Relaxed structures: P4/mbm RbAlF4(100) on F-43m CdTe(110)

4 cells of RbAlF4(100) on 4 of CdTe(110), with [011] along [1-1-2]; the film is strained by +0.2% and −5.0% in the plane and +1.4% along its normal. The learned potential PET-MAD placed the film on the substrate, for up to three pairs of terminations. DFT then relaxed up to 6 Å on each side of the interface, with the rest of the substrate held and the rest of the film rigid, and the same atoms of each slab alone.

The interface (32 Al, 40 Cd, 128 F, 32 Rb and 40 Te atoms), relaxed in r2SCAN+rVV10:
272
Lattice="4.6152 6.5269 0 -13.8457 6.5269 0 0 0 57.6" pbc="T T F"
Te -9.233 5.041 7.101
Te -4.618 5.041 7.101
Te -0.002 5.041 7.101
Te -9.233 11.568 7.101
Cd -6.927 3.733 7.907
Cd -2.311 3.733 7.907
Cd 2.304 3.733 7.907
Cd -6.927 10.26 7.907
Cd -9.232 6.459 9.521
Cd -4.616 6.459 9.521
Cd -0.001 6.459 9.521
Cd -9.232 12.986 9.521
Te -2.31 1.579 9.649
Te -11.541 8.105 9.649
Te -6.926 8.105 9.649
Te -2.31 8.105 9.649
Cd -6.923 3.263 11.912
Cd -2.308 3.264 11.912
Cd 2.308 3.264 11.912
Te -9.23 4.895 11.912
Te -4.615 4.895 11.912
Te 0 4.895 11.912
Cd -6.923 9.79 11.912
Te -9.23 11.422 11.912
Cd 0 0 14.219
Te -2.308 1.632 14.219
Cd -9.23 6.527 14.219
Cd -4.615 6.527 14.219
Cd 0 6.527 14.219
Te -11.538 8.159 14.219
Te -6.923 8.159 14.219
Te -2.308 8.159 14.219
Cd -6.923 3.264 16.527
Cd -2.308 3.264 16.527
Cd 2.308 3.264 16.527
Te -9.23 4.895 16.527
Te -4.615 4.895 16.527
Te 0 4.895 16.527
Cd -6.923 9.79 16.527
Te -9.23 11.422 16.527
Cd 0 0 18.834
Te -2.308 1.632 18.834
Cd -9.23 6.527 18.834
Cd -4.615 6.527 18.834
Cd 0 6.527 18.834
Te -11.538 8.159 18.834
Te -6.923 8.159 18.834
Te -2.308 8.159 18.834
Cd -6.923 3.263 21.142
Cd -2.308 3.264 21.142
Cd 2.308 3.263 21.142
Te -9.23 4.895 21.142
Te -4.615 4.895 21.142
Te 0 4.895 21.142
Cd -6.923 9.79 21.142
Te -9.23 11.422 21.142
Cd 0 0 23.45
Te -2.308 1.632 23.45
Cd -9.23 6.527 23.45
Cd -4.615 6.527 23.45
Cd 0 6.527 23.45
Te -11.538 8.159 23.45
Te -6.923 8.159 23.45
Te -2.308 8.159 23.45
Te -9.182 4.85 25.737
Te 0.005 4.84 25.698
Te -9.175 11.349 25.678
Cd -2.367 3.263 25.778
Te -4.665 4.898 25.792
Cd -6.85 9.706 25.834
Cd -11.515 9.761 25.799
Cd -2.278 9.661 25.853
Cd 0.076 0.5 27.319
Cd 0.11 6.949 27.485
Cd -9.243 6.984 27.501
Cd -4.684 6.755 27.914
Te -2.22 1.793 28.17
Te -2.273 8.149 28.194
Te -11.534 8.368 28.209
Te -6.947 8.354 28.279
F -4.887 5.944 30.112
F -4.442 3.175 30.663
F 0.957 4.965 30.708
Rb -1.917 4.877 30.842
F -11.667 6.46 30.768
F -9.504 5.212 30.944
Rb -7.142 3.733 31.072
F -10.656 10.367 31.11
Rb 4.041 6.562 31.209
Rb -9.058 8.205 31.35
F -3.828 7.813 31.364
F -2.378 2.08 31.484
F 0.154 2.738 31.495
F -0.976 7.647 31.518
F -6.836 6.607 31.574
F -7.939 10.828 31.628
Al 1.582 3.655 31.654
Al -5.129 6.755 31.667
Al 0.547 8.419 31.748
Al -6.436 11.662 31.692
F -4.602 5.362 32.615
F 1.017 6.942 32.712
F -11.603 8.677 32.66
F -5.804 10.222 32.655
F -4.218 2.82 33.25
F 1.6 4.481 33.214
F -10.922 6.124 33.17
F -5.353 7.681 33.242
F -6.317 3.95 33.877
F -13.188 7.056 33.855
F -0.563 5.457 34.027
Rb -2.354 7.556 34.024
F -7.481 8.774 33.958
Rb -1.174 2.633 34.073
Rb -9.298 10.801 34.136
Al -4.657 4.322 34.211
Rb -8.12 5.944 34.151
Al 1.09 5.95 34.217
Al -11.571 7.601 34.152
Al -5.808 9.195 34.181
F -9.903 8.04 34.348
F -2.984 4.709 34.35
F 2.78 6.367 34.351
F -4.131 9.61 34.371
F -5.129 5.762 35.204
F 0.631 7.396 35.223
F -12.09 9.004 35.204
F -6.285 10.65 35.207
F -4.631 3.317 35.732
F 1.197 4.948 35.745
F -11.508 6.57 35.692
F -5.761 8.203 35.737
F -2.485 2.3 36.716
F -9.408 5.563 36.716
F -3.639 7.195 36.716
F -10.562 10.458 36.716
F -0.071 3.036 36.793
Al 1.606 3.485 36.755
Rb -1.856 5.115 36.756
F -6.994 6.299 36.793
Al -5.317 6.748 36.755
Rb 3.913 6.747 36.756
F -1.225 7.931 36.793
Rb -8.779 8.378 36.756
Al 0.452 8.38 36.755
Rb -3.01 10.01 36.756
F -8.148 11.195 36.793
Al -6.471 11.643 36.755
F -4.927 5.283 37.786
F 0.842 6.914 37.786
F -11.85 8.546 37.786
F -6.081 10.178 37.786
F -4.352 2.835 38.295
F 1.417 4.467 38.295
F -11.275 6.099 38.295
F -5.506 7.73 38.295
Rb -1.28 2.667 39.328
F -6.417 3.853 39.286
Al -4.74 4.301 39.327
F -0.648 5.485 39.286
Rb -8.203 5.931 39.328
Al 1.029 5.933 39.327
F -13.34 7.117 39.286
Al -11.662 7.564 39.327
Rb -2.433 7.562 39.328
F -7.571 8.748 39.286
Al -5.893 9.196 39.327
Rb -9.356 10.826 39.328
F -3.061 4.746 39.367
F 2.708 6.378 39.367
F -9.984 8.009 39.367
F -4.215 9.641 39.367
F -5.127 5.765 40.359
F 0.642 7.396 40.359
F -12.05 9.028 40.359
F -6.28 10.66 40.359
F -4.552 3.316 40.866
F 1.217 4.948 40.866
F -11.475 6.58 40.866
F -5.706 8.211 40.866
F -2.485 2.3 41.861
F -0.071 3.036 41.938
Al 1.606 3.485 41.899
Rb -1.856 5.115 41.9
F -9.408 5.563 41.861
F -6.994 6.299 41.938
Al -5.317 6.748 41.899
Rb 3.913 6.747 41.9
F -3.639 7.195 41.861
F -1.225 7.931 41.938
Rb -8.779 8.378 41.9
Al 0.452 8.38 41.899
Rb -3.01 10.01 41.9
F -10.562 10.458 41.861
F -8.148 11.195 41.938
Al -6.471 11.643 41.899
F -4.927 5.283 42.93
F 0.842 6.914 42.93
F -11.85 8.546 42.93
F -6.081 10.178 42.93
F -4.352 2.835 43.439
F 1.417 4.467 43.439
F -11.275 6.099 43.439
F -5.506 7.73 43.439
F -6.417 3.853 44.43
F -0.648 5.485 44.43
F -13.34 7.117 44.43
F -7.571 8.748 44.43
Rb -1.28 2.667 44.472
Al -4.74 4.301 44.471
F -3.061 4.746 44.511
Rb -8.203 5.931 44.472
Al 1.029 5.933 44.471
F 2.708 6.378 44.511
Al -11.662 7.564 44.471
Rb -2.433 7.562 44.472
F -9.984 8.009 44.511
Al -5.893 9.196 44.471
F -4.215 9.641 44.511
Rb -9.356 10.826 44.472
F -5.155 5.739 45.55
F 0.614 7.371 45.55
F -12.078 9.003 45.55
F -6.309 10.634 45.55
F -4.584 3.285 46.017
F 1.185 4.916 46.017
F -11.507 6.548 46.017
F -5.738 8.18 46.017
F -2.386 2.321 46.867
F -9.309 5.584 46.867
F -3.539 7.216 46.867
F -10.462 10.48 46.867
Al 1.709 3.523 47.08
Rb -1.751 5.08 47.083
Rb 4.018 6.712 47.083
Al -5.214 6.787 47.08
Rb -8.674 8.344 47.083
Al 0.555 8.418 47.08
Rb -2.905 9.976 47.083
Al -6.368 11.682 47.08
F 0.083 2.99 47.378
F -6.84 6.254 47.378
F -1.071 7.886 47.378
F -7.994 11.149 47.378
F -4.587 5.358 48.104
F 1.182 6.99 48.104
F -11.51 8.622 48.104
F -5.741 10.254 48.104
F -4.092 2.987 48.548
F 1.677 4.619 48.548
F -11.015 6.251 48.548
F -5.246 7.883 48.548
F -6.283 3.489 49.612
Al -4.807 4.379 49.581
F -0.514 5.121 49.612
Al 0.962 6.011 49.581
F -13.206 6.753 49.612
Al -11.73 7.643 49.581
F -7.437 8.384 49.612
Al -5.961 9.274 49.581
Rb -1.355 2.434 50.076
Rb -8.278 5.697 50.076
Rb -2.509 7.329 50.076
Rb -9.432 10.592 50.076
F -3.312 4.396 50.413
F 2.457 6.027 50.413
F -10.235 7.659 50.413
F -4.466 9.291 50.413
F 1.434 2.433 50.473
F -5.489 5.697 50.473
F 0.28 7.328 50.473
F -6.643 10.592 50.473

The strained slab of P4/mbm RbAlF4(100) alone (32 Al, 128 F and 32 Rb atoms), relaxed in r2SCAN+rVV10:
192
Lattice="4.6152 6.5269 0 -13.8457 6.5269 0 0 0 33.6" pbc="T T F"
F -2.732 1.949 7.029
F -4.903 3.252 6.969
F 0.867 4.884 6.969
F -9.655 5.212 7.029
F -11.826 6.516 6.969
F -3.886 6.844 7.03
F -6.056 8.147 6.969
F -10.808 10.107 7.03
Rb -1.937 4.872 7.334
Rb 3.831 6.504 7.335
Rb -8.86 8.135 7.335
Rb -3.092 9.767 7.336
F 0.062 2.682 7.836
F -6.861 5.945 7.836
F -1.091 7.577 7.836
F -8.015 10.84 7.836
Al 1.541 3.563 7.854
Al -5.382 6.827 7.854
Al 0.387 8.459 7.854
Al -6.536 11.722 7.854
F -4.672 5.427 8.88
F 1.096 7.059 8.88
F -11.595 8.691 8.88
F -5.826 10.322 8.88
F -4.013 2.904 9.332
F 1.756 4.535 9.333
F -10.936 6.167 9.333
F -5.167 7.799 9.333
F -6.266 3.797 10.06
F -0.497 5.429 10.06
F -13.189 7.061 10.06
F -7.42 8.692 10.06
Rb -1.198 2.617 10.334
Al -4.642 4.337 10.345
Rb -8.121 5.88 10.334
Al 1.127 5.969 10.345
Rb -2.352 7.511 10.334
Al -11.565 7.601 10.345
Al -5.796 9.232 10.345
Rb -9.275 10.775 10.334
F -2.969 4.767 10.558
F 2.8 6.398 10.558
F -9.892 8.03 10.558
F -4.123 9.662 10.557
F -5.165 5.733 11.403
F 0.604 7.365 11.403
F -12.087 8.997 11.403
F -6.318 10.628 11.403
F -4.582 3.294 11.88
F 1.187 4.926 11.88
F -11.504 6.558 11.88
F -5.735 8.189 11.88
F -2.489 2.298 12.906
Al 1.602 3.483 12.945
Rb -1.86 5.113 12.945
F -9.412 5.561 12.906
Al -5.321 6.746 12.945
Rb 3.909 6.745 12.945
F -3.643 7.193 12.906
Rb -8.783 8.376 12.945
Al 0.448 8.378 12.945
Rb -3.014 10.008 12.945
F -10.566 10.456 12.906
Al -6.475 11.642 12.945
F -0.075 3.034 12.983
F -6.998 6.298 12.983
F -1.229 7.929 12.983
F -8.152 11.193 12.983
F -4.931 5.281 13.975
F 0.838 6.912 13.975
F -11.854 8.544 13.975
F -6.085 10.176 13.975
F -4.356 2.833 14.484
F 1.413 4.465 14.484
F -11.279 6.097 14.484
F -5.51 7.729 14.484
Rb -1.284 2.665 15.518
F -6.421 3.851 15.475
Al -4.744 4.299 15.516
F -0.652 5.483 15.475
Rb -8.207 5.929 15.518
Al 1.025 5.931 15.516
F -13.344 7.115 15.475
Al -11.667 7.562 15.516
Rb -2.438 7.561 15.518
F -7.575 8.746 15.475
Al -5.898 9.194 15.516
Rb -9.36 10.824 15.518
F -3.065 4.744 15.556
F 2.704 6.376 15.556
F -9.988 8.008 15.556
F -4.219 9.639 15.556
F -5.131 5.763 16.548
F 0.638 7.395 16.548
F -12.054 9.026 16.548
F -6.284 10.658 16.548
F -4.556 3.314 17.055
F 1.213 4.946 17.055
F -11.479 6.578 17.055
F -5.71 8.209 17.055
F -2.489 2.298 18.05
F -0.075 3.034 18.127
Al 1.602 3.483 18.089
Rb -1.86 5.113 18.089
F -9.412 5.561 18.05
F -6.998 6.298 18.127
Al -5.321 6.746 18.089
Rb 3.909 6.745 18.089
F -3.643 7.193 18.05
F -1.229 7.929 18.127
Rb -8.783 8.376 18.089
Al 0.448 8.378 18.089
Rb -3.014 10.008 18.089
F -10.566 10.456 18.05
F -8.152 11.193 18.127
Al -6.475 11.642 18.089
F -4.931 5.281 19.119
F 0.838 6.912 19.119
F -11.854 8.544 19.119
F -6.085 10.176 19.119
F -4.356 2.833 19.629
F 1.413 4.465 19.629
F -11.279 6.097 19.629
F -5.51 7.729 19.629
F -6.421 3.851 20.619
F -0.652 5.483 20.619
F -13.344 7.115 20.619
F -7.575 8.746 20.619
Rb -1.284 2.665 20.662
Al -4.744 4.299 20.66
F -3.065 4.744 20.7
Rb -8.207 5.929 20.662
Al 1.025 5.931 20.66
F 2.704 6.376 20.7
Al -11.667 7.562 20.66
Rb -2.438 7.561 20.662
F -9.988 8.008 20.7
Al -5.898 9.194 20.66
F -4.219 9.639 20.7
Rb -9.36 10.824 20.662
F -5.159 5.737 21.739
F 0.61 7.369 21.739
F -12.082 9.001 21.739
F -6.313 10.633 21.739
F -4.588 3.283 22.206
F 1.181 4.915 22.206
F -11.511 6.546 22.206
F -5.742 8.178 22.206
F -2.39 2.319 23.056
F -9.313 5.582 23.056
F -3.544 7.214 23.056
F -10.466 10.478 23.056
Al 1.705 3.521 23.269
Rb -1.755 5.079 23.273
Rb 4.014 6.71 23.273
Al -5.218 6.785 23.269
Rb -8.678 8.342 23.273
Al 0.551 8.417 23.269
Rb -2.909 9.974 23.273
Al -6.372 11.68 23.269
F 0.079 2.989 23.568
F -6.844 6.252 23.568
F -1.075 7.884 23.568
F -7.998 11.147 23.568
F -4.592 5.356 24.294
F 1.177 6.988 24.294
F -11.514 8.62 24.294
F -5.745 10.252 24.294
F -4.096 2.986 24.738
F 1.673 4.617 24.738
F -11.019 6.249 24.738
F -5.25 7.881 24.738
F -6.287 3.487 25.801
Al -4.812 4.377 25.771
F -0.518 5.119 25.801
Al 0.958 6.009 25.771
F -13.21 6.751 25.801
Al -11.734 7.641 25.771
F -7.441 8.383 25.801
Al -5.965 9.272 25.771
Rb -1.359 2.432 26.266
Rb -8.282 5.695 26.266
Rb -2.513 7.327 26.266
Rb -9.436 10.59 26.266
F -3.317 4.394 26.602
F 2.453 6.026 26.602
F -10.239 7.657 26.602
F -4.47 9.289 26.602
F 1.43 2.431 26.663
F -5.493 5.695 26.663
F 0.276 7.327 26.663
F -6.647 10.59 26.663

The interface (32 Al, 40 Cd, 128 F, 32 Rb and 40 Te atoms), relaxed in r2SCAN+rVV10:
272
Lattice="4.6152 6.5269 0 -13.8457 6.5269 0 0 0 57.6" pbc="T T F"
Te -9.233 5.041 6.93
Te -4.618 5.041 6.93
Te -0.002 5.041 6.93
Te -9.233 11.568 6.93
Cd -6.927 3.733 7.736
Cd -2.311 3.733 7.736
Cd 2.304 3.733 7.736
Cd -6.927 10.26 7.736
Cd -9.232 6.459 9.35
Cd -4.616 6.459 9.35
Cd -0.001 6.459 9.35
Cd -9.232 12.986 9.35
Te -2.31 1.579 9.478
Te -11.541 8.105 9.478
Te -6.926 8.105 9.478
Te -2.31 8.105 9.478
Cd -6.923 3.263 11.74
Cd -2.308 3.264 11.74
Cd 2.308 3.264 11.74
Te -9.23 4.895 11.74
Te -4.615 4.895 11.74
Te 0 4.895 11.74
Cd -6.923 9.79 11.74
Te -9.23 11.422 11.74
Cd 0 0 14.048
Te -2.308 1.632 14.048
Cd -9.23 6.527 14.048
Cd -4.615 6.527 14.048
Cd 0 6.527 14.048
Te -11.538 8.159 14.048
Te -6.923 8.159 14.048
Te -2.308 8.159 14.048
Cd -6.923 3.264 16.355
Cd -2.308 3.264 16.355
Cd 2.308 3.264 16.355
Te -9.23 4.895 16.355
Te -4.615 4.895 16.355
Te 0 4.895 16.355
Cd -6.923 9.79 16.355
Te -9.23 11.422 16.355
Cd 0 0 18.663
Te -2.308 1.632 18.663
Cd -9.23 6.527 18.663
Cd -4.615 6.527 18.663
Cd 0 6.527 18.663
Te -11.538 8.159 18.663
Te -6.923 8.159 18.663
Te -2.308 8.159 18.663
Cd -6.923 3.263 20.971
Cd -2.308 3.264 20.971
Cd 2.308 3.263 20.971
Te -9.23 4.895 20.971
Te -4.615 4.895 20.971
Te 0 4.895 20.971
Cd -6.923 9.79 20.971
Te -9.23 11.422 20.971
Cd 0 0 23.278
Te -2.308 1.632 23.278
Cd -9.23 6.527 23.278
Cd -4.615 6.527 23.278
Cd 0 6.527 23.278
Te -11.538 8.159 23.278
Te -6.923 8.159 23.278
Te -2.308 8.159 23.278
Cd -6.838 3.351 25.523
Te 0.009 4.794 25.512
Te -9.229 11.322 25.502
Te -9.241 4.845 25.567
Cd -6.902 9.681 25.644
Cd -2.364 3.217 25.687
Te -4.547 5.017 25.672
Cd -11.517 9.684 25.663
Cd 0.08 6.97 27.178
Cd -0.038 0.34 27.304
Cd -4.476 7.11 27.628
Cd -9.301 6.673 27.682
Te -2.094 8.48 27.936
Te -11.583 8.214 28.012
Te -6.997 8.233 27.999
Te -2.285 1.74 28.119
F -9.614 5.7 29.863
F -4.449 7.233 30.047
F -10.773 10.814 29.976
F -3.729 4.567 30.277
Rb -6.493 5.078 30.541
Rb -8.1 10.3 30.787
Rb 0.384 2.1 31.023
F 0.901 5.188 31.009
Rb -1.444 6.578 31.032
F -11.754 6.45 31.068
F -3.186 9.202 31.071
F -8.793 7.654 31.159
Al -10.079 6.562 31.348
F -4.956 2.706 31.364
F -1.665 3.749 31.37
Al 2.56 5.085 31.409
F 3.949 6.107 31.391
F -6.227 8.387 31.404
Al -3.369 3.402 31.49
Al -4.541 8.256 31.469
F -2.887 1.85 32.318
F -9.683 5.203 32.374
F -4.038 6.873 32.445
F -11.073 10.111 32.366
F -10.496 7.582 32.899
F -3.585 4.337 32.978
F 2.172 5.903 33.021
F -4.601 9.225 33.05
F -6.787 10.349 33.643
F 1.25 2.131 33.74
F -5.685 5.438 33.686
F 0.07 7.055 33.745
Rb -7.472 7.517 33.816
Rb -1.696 9.137 33.842
Rb -0.46 4.247 33.901
Al 1.757 7.439 33.926
Al -10.917 9.068 33.924
Rb -8.558 12.421 33.88
Al -4.022 5.823 33.984
F -9.26 9.553 34.002
Al -5.124 10.713 33.967
F -1.189 1.358 34.075
F -2.338 6.221 34.076
F -8.086 4.654 34.156
F -3.308 2.394 34.939
F 2.468 3.988 34.967
F -10.243 5.646 34.952
F -4.462 7.274 34.972
F -3.954 4.83 35.495
F 1.833 6.461 35.49
F -10.819 8.083 35.458
F -5.11 9.727 35.502
Rb -0.031 1.732 36.507
F -5.169 2.917 36.544
Al -3.492 3.366 36.506
F -1.814 3.812 36.468
F 0.6 4.548 36.544
Rb -6.954 4.996 36.507
Al 2.277 4.997 36.506
F -12.092 6.18 36.544
Al -10.415 6.629 36.506
Rb -1.185 6.627 36.507
F -8.737 7.076 36.468
F -6.323 7.812 36.544
Al -4.646 8.261 36.506
F -2.968 8.707 36.468
Rb -8.108 9.891 36.507
F -9.89 11.971 36.468
F -3.102 1.9 37.537
F -10.025 5.164 37.537
F -4.256 6.795 37.537
F -11.179 10.059 37.537
F -3.681 4.348 38.046
F 2.088 5.98 38.046
F -10.604 7.611 38.046
F -4.835 9.243 38.046
F 1.177 2.102 39.037
F -5.746 5.366 39.037
F 0.023 6.997 39.037
F -6.9 10.261 39.037
F -1.236 1.363 39.118
Rb -0.609 4.18 39.079
F -8.159 4.627 39.118
Al -4.069 5.814 39.078
F -2.39 6.259 39.118
Rb -7.531 7.443 39.079
Al 1.7 7.445 39.078
Al -10.991 9.077 39.078
Rb -1.762 9.075 39.079
F -9.313 9.522 39.118
Al -5.223 10.709 39.078
Rb -8.685 12.338 39.079
F -3.302 2.382 40.11
F 2.467 4.014 40.11
F -10.225 5.646 40.11
F -4.456 7.277 40.11
F -3.881 4.829 40.617
F 1.888 6.46 40.617
F -10.804 8.092 40.617
F -5.035 9.724 40.617
F -1.814 3.812 41.612
F -8.737 7.076 41.612
F -2.968 8.707 41.612
F -9.89 11.971 41.612
Rb -0.031 1.732 41.651
F -5.169 2.917 41.689
Al -3.492 3.366 41.65
F 0.6 4.548 41.689
Rb -6.954 4.996 41.651
Al 2.277 4.997 41.65
F -12.092 6.18 41.689
Al -10.415 6.629 41.65
Rb -1.185 6.627 41.651
F -6.323 7.812 41.689
Al -4.646 8.261 41.65
Rb -8.108 9.891 41.651
F -3.102 1.9 42.681
F -10.025 5.164 42.681
F -4.256 6.795 42.681
F -11.179 10.059 42.681
F -3.681 4.348 43.19
F 2.088 5.98 43.19
F -10.604 7.611 43.19
F -4.835 9.243 43.19
F 1.177 2.102 44.181
Rb -0.609 4.18 44.223
F -5.746 5.366 44.181
Al -4.069 5.814 44.222
F 0.023 6.997 44.181
Rb -7.531 7.443 44.223
Al 1.7 7.445 44.222
Al -10.991 9.077 44.222
Rb -1.762 9.075 44.223
F -6.9 10.261 44.181
Al -5.223 10.709 44.222
Rb -8.685 12.338 44.223
F -1.236 1.363 44.262
F -8.159 4.627 44.262
F -2.39 6.259 44.262
F -9.313 9.522 44.262
F -3.341 2.354 45.291
F 2.429 3.986 45.291
F -10.263 5.618 45.291
F -4.494 7.249 45.291
F -3.896 4.803 45.759
F 1.873 6.435 45.759
F -10.819 8.067 45.759
F -5.05 9.698 45.759
F -1.767 3.843 46.693
F -8.69 7.106 46.693
F -2.921 8.738 46.693
F -9.844 12.002 46.693
Rb 0.136 1.841 46.831
Al -3.425 3.368 46.814
Al 2.344 4.999 46.814
Rb -6.787 5.105 46.831
Al -10.348 6.631 46.814
Rb -1.018 6.736 46.831
Al -4.579 8.263 46.814
Rb -7.94 10 46.831
F -5.102 2.949 47.033
F 0.667 4.581 47.033
F -12.025 6.212 47.033
F -6.256 7.844 47.033
F -2.968 1.935 47.884
F -9.891 5.199 47.884
F -4.122 6.831 47.884
F -11.045 10.094 47.884
F -3.604 4.462 48.312
F 2.165 6.093 48.312
F -10.527 7.725 48.312
F -4.758 9.357 48.312
F -1.007 2.01 49.382
F -7.93 5.273 49.382
Al -3.54 5.871 49.396
F -2.161 6.905 49.382
Al 2.229 7.502 49.396
Al -10.463 9.134 49.396
F -9.084 10.169 49.382
Al -4.693 10.766 49.396
Rb -5.895 3.062 50.024
Rb -0.126 4.694 50.024
Rb -12.818 6.326 50.024
Rb -7.049 7.957 50.024
F 1.83 2.784 50.078
F -5.093 6.047 50.078
F 0.676 7.679 50.078
F -6.246 10.942 50.078
F -2.868 4.87 50.642
F 2.901 6.502 50.642
F -9.791 8.134 50.642
F -4.022 9.765 50.642

The strained slab of P4/mbm RbAlF4(100) alone (32 Al, 128 F and 32 Rb atoms), relaxed in r2SCAN+rVV10:
192
Lattice="4.6152 6.5269 0 -13.8457 6.5269 0 0 0 33.6" pbc="T T F"
F -2.325 2.368 6.552
F -9.249 5.631 6.552
F -3.48 7.264 6.551
F -10.402 10.527 6.551
Rb 0.422 2.22 7.135
F -4.522 3.616 7.069
F 1.247 5.248 7.069
Rb -6.501 5.483 7.134
F -11.445 6.879 7.07
Rb -0.732 7.115 7.135
F -5.676 8.511 7.069
Rb -7.655 10.379 7.135
Al -2.987 3.402 7.768
F -1.583 4.399 7.801
Al 2.782 5.033 7.768
F 4.186 6.03 7.801
Al -9.909 6.665 7.768
F -8.505 7.662 7.801
Al -4.141 8.297 7.768
F -2.736 9.294 7.801
F -3.099 2.008 8.863
F -10.022 5.271 8.862
F -4.254 6.904 8.863
F -11.176 10.167 8.863
F -3.561 4.389 9.274
F 2.208 6.02 9.273
F -10.485 7.652 9.273
F -4.715 9.284 9.273
F 1.226 2.107 10.166
F -5.697 5.37 10.166
F 0.072 7.002 10.166
F -6.851 10.265 10.166
Rb -0.472 4.274 10.338
Al -4.024 5.809 10.344
Al 1.746 7.44 10.344
Rb -7.395 7.537 10.338
Al -10.946 9.072 10.344
Rb -1.626 9.169 10.338
Al -5.177 10.704 10.344
Rb -8.549 12.432 10.338
F -1.217 1.409 10.45
F -8.141 4.672 10.45
F -2.372 6.304 10.45
F -9.294 9.567 10.45
F -3.336 2.349 11.404
F 2.433 3.981 11.404
F -10.259 5.612 11.405
F -4.49 7.244 11.404
F -3.913 4.801 11.872
F 1.856 6.433 11.872
F -10.836 8.065 11.873
F -5.067 9.696 11.872
Rb -0.045 1.726 12.931
Al -3.505 3.359 12.931
F -1.827 3.806 12.892
Rb -6.968 4.989 12.931
Al 2.264 4.991 12.931
Al -10.428 6.623 12.931
Rb -1.198 6.621 12.931
F -8.75 7.069 12.892
Al -4.659 8.255 12.931
F -2.981 8.701 12.892
Rb -8.121 9.885 12.931
F -9.904 11.965 12.892
F -5.183 2.91 12.969
F 0.586 4.542 12.969
F -12.106 6.174 12.969
F -6.336 7.806 12.969
F -3.115 1.894 13.961
F -10.038 5.157 13.961
F -4.269 6.789 13.961
F -11.192 10.053 13.961
F -3.694 4.341 14.47
F 2.075 5.973 14.47
F -10.617 7.605 14.47
F -4.848 9.237 14.47
F -1.25 1.357 15.542
F 1.163 2.096 15.461
Rb -0.622 4.174 15.504
F -8.172 4.621 15.542
F -5.76 5.359 15.461
Al -4.082 5.807 15.502
F -2.404 6.252 15.542
F 0.01 6.991 15.461
Rb -7.545 7.437 15.504
Al 1.687 7.439 15.502
Al -11.005 9.071 15.502
Rb -1.776 9.069 15.504
F -9.326 9.516 15.542
F -6.913 10.255 15.461
Al -5.236 10.702 15.502
Rb -8.699 12.332 15.504
F -3.315 2.376 16.534
F 2.454 4.008 16.534
F -10.238 5.639 16.534
F -4.469 7.271 16.534
F -3.894 4.822 17.041
F 1.875 6.454 17.041
F -10.817 8.086 17.041
F -5.048 9.717 17.041
F -1.827 3.806 18.036
F -8.75 7.069 18.036
F -2.981 8.701 18.036
F -9.904 11.965 18.036
Rb -0.045 1.726 18.075
F -5.183 2.91 18.113
Al -3.505 3.359 18.075
F 0.586 4.542 18.113
Rb -6.968 4.989 18.075
Al 2.264 4.991 18.075
F -12.106 6.174 18.113
Al -10.428 6.623 18.075
Rb -1.198 6.621 18.075
F -6.336 7.806 18.113
Al -4.659 8.255 18.075
Rb -8.121 9.885 18.075
F -3.115 1.894 19.105
F -10.038 5.157 19.105
F -4.269 6.789 19.105
F -11.192 10.053 19.105
F -3.694 4.341 19.615
F 2.075 5.973 19.615
F -10.617 7.605 19.615
F -4.848 9.237 19.615
F 1.163 2.096 20.606
Rb -0.622 4.174 20.648
F -5.76 5.359 20.606
Al -4.082 5.807 20.646
F 0.01 6.991 20.606
Rb -7.545 7.437 20.648
Al 1.687 7.439 20.646
Al -11.005 9.071 20.646
Rb -1.776 9.069 20.648
F -6.913 10.255 20.606
Al -5.236 10.702 20.646
Rb -8.699 12.332 20.648
F -1.25 1.357 20.686
F -8.172 4.621 20.686
F -2.404 6.252 20.686
F -9.326 9.516 20.686
F -3.354 2.348 21.716
F 2.415 3.98 21.716
F -10.277 5.611 21.716
F -4.508 7.243 21.716
F -3.91 4.797 22.183
F 1.859 6.429 22.183
F -10.832 8.06 22.183
F -5.063 9.692 22.183
F -1.781 3.837 23.117
F -8.704 7.1 23.117
F -2.935 8.732 23.117
F -9.857 11.995 23.117
Al -3.439 3.361 23.239
Al 2.33 4.993 23.239
Al -10.362 6.625 23.239
Al -4.593 8.256 23.239
Rb 0.123 1.835 23.255
Rb -6.8 5.098 23.255
Rb -1.031 6.73 23.255
Rb -7.954 9.993 23.255
F -5.115 2.943 23.457
F 0.654 4.574 23.457
F -12.038 6.206 23.457
F -6.269 7.838 23.457
F -2.982 1.929 24.308
F -9.904 5.193 24.308
F -4.136 6.824 24.308
F -11.058 10.088 24.308
F -3.617 4.455 24.737
F 2.152 6.087 24.737
F -10.54 7.719 24.737
F -4.771 9.35 24.737
F -1.02 2.004 25.807
F -7.943 5.267 25.807
Al -3.553 5.864 25.821
F -2.174 6.899 25.807
Al 2.216 7.496 25.821
Al -10.476 9.128 25.821
F -9.097 10.162 25.807
Al -4.707 10.76 25.821
Rb -5.909 3.056 26.449
Rb -0.14 4.688 26.449
Rb -12.832 6.319 26.449
Rb -7.063 7.951 26.449
F 1.817 2.777 26.503
F -5.106 6.041 26.503
F 0.663 7.672 26.503
F -6.26 10.936 26.503
F -2.882 4.864 27.066
F 2.887 6.496 27.066
F -9.804 8.127 27.066
F -4.035 9.759 27.066
